Relaxed structures from a DFT study of La in place of Ba at the 180° domain wall on (100) in tetragonal BaTiO3

They can include metastable forms and reference structures, such as a clean host or a free molecule. Learned potentials proposed many of the starting structures, and made any amorphous part.

The defect with the wall at one place (Ba35LaO108Ti36, charge +1), relaxed in r2SCAN+rVV10:
180
Lattice="8.3186 0 0 0 7.8106 0 -0.0004 0 35.1627" pbc="T T T"
Ba 4.14 0.02 0.003
Ba 8.3 0.02 0.003
O 2.062 1.971 0.006
O 6.221 1.971 0.007
Ba 4.14 3.925 0.003
Ba 8.3 3.925 0.003
O 2.062 5.877 0.007
O 6.221 5.877 0.007
O 2.112 0.019 1.962
O 6.272 0.019 1.963
O 0.101 1.972 1.965
Ti 1.93 1.973 1.955
O 4.261 1.972 1.965
Ti 6.09 1.972 1.954
O 2.112 3.924 1.962
O 6.272 3.924 1.963
O 0.101 5.877 1.966
Ti 1.93 5.878 1.955
O 4.261 5.877 1.965
Ti 6.09 5.878 1.954
Ba 4.085 0.019 3.912
Ba 8.245 0.019 3.912
O 2.109 1.971 3.924
O 6.269 1.971 3.925
Ba 4.085 3.924 3.912
Ba 8.245 3.925 3.912
O 2.109 5.877 3.924
O 6.269 5.877 3.925
O 2.11 0.019 5.881
O 6.269 0.019 5.883
O 0.104 1.971 5.875
Ti 1.928 1.971 5.858
O 4.264 1.972 5.874
Ti 6.087 1.972 5.855
O 2.109 3.925 5.88
O 6.269 3.924 5.881
O 0.104 5.878 5.875
Ti 1.928 5.877 5.858
O 4.264 5.877 5.874
Ti 6.087 5.877 5.855
Ba 4.088 0.019 7.819
Ba 8.248 0.019 7.819
O 2.115 1.974 7.839
O 6.271 1.974 7.841
Ba 4.088 3.925 7.819
Ba 8.249 3.924 7.818
O 2.115 5.876 7.839
O 6.271 5.874 7.841
O 2.115 0.02 9.792
O 6.271 0.018 9.794
O 0.108 1.978 9.784
Ti 1.933 1.971 9.764
O 4.268 1.973 9.792
Ti 6.093 1.974 9.759
O 2.116 3.925 9.799
O 6.273 3.924 9.804
O 0.108 5.87 9.784
Ti 1.933 5.874 9.764
O 4.268 5.876 9.792
Ti 6.093 5.877 9.759
Ba 4.09 0.019 11.722
Ba 8.26 0.018 11.71
Ba 4.085 3.924 11.729
Ba 8.262 3.924 11.73
O 2.105 1.968 11.755
O 6.292 1.965 11.756
O 2.105 5.883 11.755
O 6.292 5.883 11.756
O 2.105 0.02 13.715
O 6.352 0.019 13.742
Ti 1.933 1.956 13.686
O 4.284 1.965 13.696
Ti 6.11 1.976 13.664
O 2.079 3.926 13.697
O 6.293 3.924 13.715
Ti 1.933 5.889 13.686
O 4.283 5.884 13.696
Ti 6.11 5.87 13.664
O 0.098 1.894 13.754
O 0.098 5.956 13.754
Ba 4.096 0.019 15.627
La 8.113 0.017 15.628
O 6.366 1.904 15.627
O 2.12 1.953 15.627
Ba 4.086 3.924 15.627
Ba 8.267 3.923 15.627
O 2.119 5.899 15.627
O 6.366 5.945 15.627
O 2.103 0.021 17.54
O 6.349 0.019 17.512
O 0.096 1.893 17.499
O 6.291 3.924 17.538
O 0.096 5.956 17.499
Ti 1.93 1.955 17.569
O 4.282 1.965 17.558
Ti 6.108 1.976 17.591
O 2.077 3.926 17.557
Ti 1.93 5.888 17.569
O 4.281 5.884 17.558
Ti 6.107 5.871 17.591
Ba 4.087 0.019 19.533
Ba 8.256 0.018 19.545
O 2.1 1.968 19.499
O 6.287 1.965 19.498
Ba 4.081 3.924 19.526
Ba 8.258 3.924 19.525
O 2.1 5.883 19.499
O 6.287 5.883 19.498
O 2.113 0.019 21.466
O 6.27 0.018 21.464
O 0.1 1.978 21.468
Ti 1.931 1.972 21.492
O 4.261 1.972 21.46
Ti 6.092 1.973 21.497
O 2.115 3.925 21.46
O 6.272 3.924 21.454
O 0.1 5.87 21.469
Ti 1.931 5.876 21.492
O 4.261 5.876 21.46
Ti 6.092 5.876 21.497
Ba 4.136 0.02 23.438
Ba 8.297 0.019 23.44
O 2.062 1.973 23.419
O 6.218 1.973 23.416
Ba 4.136 3.925 23.438
Ba 8.297 3.925 23.44
O 2.062 5.876 23.419
O 6.218 5.874 23.416
O 2.007 0.018 25.376
O 6.166 0.018 25.373
Ti 2.191 1.973 25.404
O 4.02 1.972 25.389
Ti 6.349 1.974 25.407
O 8.178 1.971 25.389
O 2.007 3.924 25.377
O 6.166 3.923 25.375
Ti 2.191 5.878 25.404
O 4.02 5.877 25.389
Ti 6.349 5.879 25.407
O 8.178 5.877 25.389
Ba 0.038 0.02 27.349
Ba 4.196 0.02 27.349
O 2.014 1.971 27.337
O 6.173 1.97 27.336
Ba 0.038 3.925 27.349
Ba 4.196 3.925 27.349
O 2.014 5.877 27.337
O 6.173 5.876 27.336
O 2.016 0.018 29.295
O 6.175 0.018 29.294
Ti 2.198 1.974 29.308
O 4.021 1.972 29.299
Ti 6.357 1.974 29.309
O 8.18 1.972 29.299
O 2.016 3.924 29.295
O 6.175 3.923 29.294
Ti 2.198 5.879 29.307
O 4.021 5.877 29.299
Ti 6.357 5.879 29.309
O 8.18 5.877 29.299
Ba 0.04 0.02 31.257
Ba 4.198 0.02 31.256
O 2.015 1.971 31.252
O 6.174 1.971 31.251
Ba 0.04 3.925 31.256
Ba 4.198 3.925 31.256
O 2.015 5.876 31.252
O 6.174 5.876 31.251
O 2.01 0.018 33.213
O 6.169 0.018 33.213
Ti 2.193 1.973 33.21
O 4.021 1.972 33.207
Ti 6.352 1.973 33.21
O 8.18 1.972 33.207
O 2.01 3.924 33.213
O 6.169 3.924 33.213
Ti 2.193 5.879 33.209
O 4.022 5.877 33.207
Ti 6.352 5.878 33.21
O 8.18 5.877 33.207
